Relaxed structures: Au7In3 with Sb on 2 of 18 In sites

The cell and atoms relaxed within their starting symmetry. The learned potential PET-MAD chose the sites of any additives.

The crystal (Au42In16Sb2), relaxed in r2SCAN:
60
Lattice="8.5931 -0.0215 0.0376 -0.0314 12.5364 -0.014 0.0623 -6.2802 10.8665" pbc="T T T"
Au 7.831 9.688 0.044
Au 4.622 0.029 0.051
In 2.046 10.216 0.14
Au 0.085 12.447 0.086
Au 3.154 7.667 1.13
Au 7.9 4.418 1.351
Sb 4.841 5.294 1.426
Au 2.147 4.669 1.469
In 0.316 7.122 1.46
Au 6.15 7.81 1.502
In 2.16 1.306 1.855
In 6.467 11.367 1.92
Au 7.775 1.562 2.322
Au 3.49 11.166 2.323
Au 4.886 1.151 2.634
Au 0.599 -0.842 2.821
Au 1.55 9.14 3.051
Au 5.96 3.622 3.365
Au 7.286 6.233 3.59
Au 2.257 6.453 3.66
In 4.409 8.6 3.663
Au 7.318 9.294 3.702
Au 3.082 3.208 3.76
In 0.379 4.002 3.939
Au 5.317 -1.386 4.625
Au 0.983 1.417 4.756
Au 2.45 -1.384 4.996
Au 6.71 1.397 4.959
In 3.86 1.074 5.395
In 0.357 7.783 5.42
In 8.104 -1.165 5.471
Sb 4.911 4.845 5.599
Au 5.978 7.483 5.759
Au 2.179 5.052 6.051
Au 3.12 7.816 6.103
Au 7.883 5.237 6.284
In 3.985 -2.312 7.204
Au 5.859 -0.106 7.181
Au 1.403 -0.014 7.247
In 8.25 2.386 7.189
Au 1.094 -2.901 7.357
Au 6.79 -2.807 7.424
Au 2.511 2.573 7.399
Au 5.46 2.815 7.371
Au 7.935 7.4 8.424
Au 4.991 7.598 8.379
Au 0.773 4.666 8.574
Au 3.651 4.858 8.608
In 2.187 7.251 8.768
In 6.502 5.029 8.927
In 4.002 1.082 9.289
In 8.284 -1.195 9.404
Au 2.562 -1.366 9.471
Au 6.841 1.259 9.478
Au 5.489 -1.481 9.686
Au 1.142 1.378 9.754
Au 0.858 -3.587 10.548
Au 3.738 -3.598 10.74
In 6.563 -4.025 10.751
Au 4.927 3.433 10.802
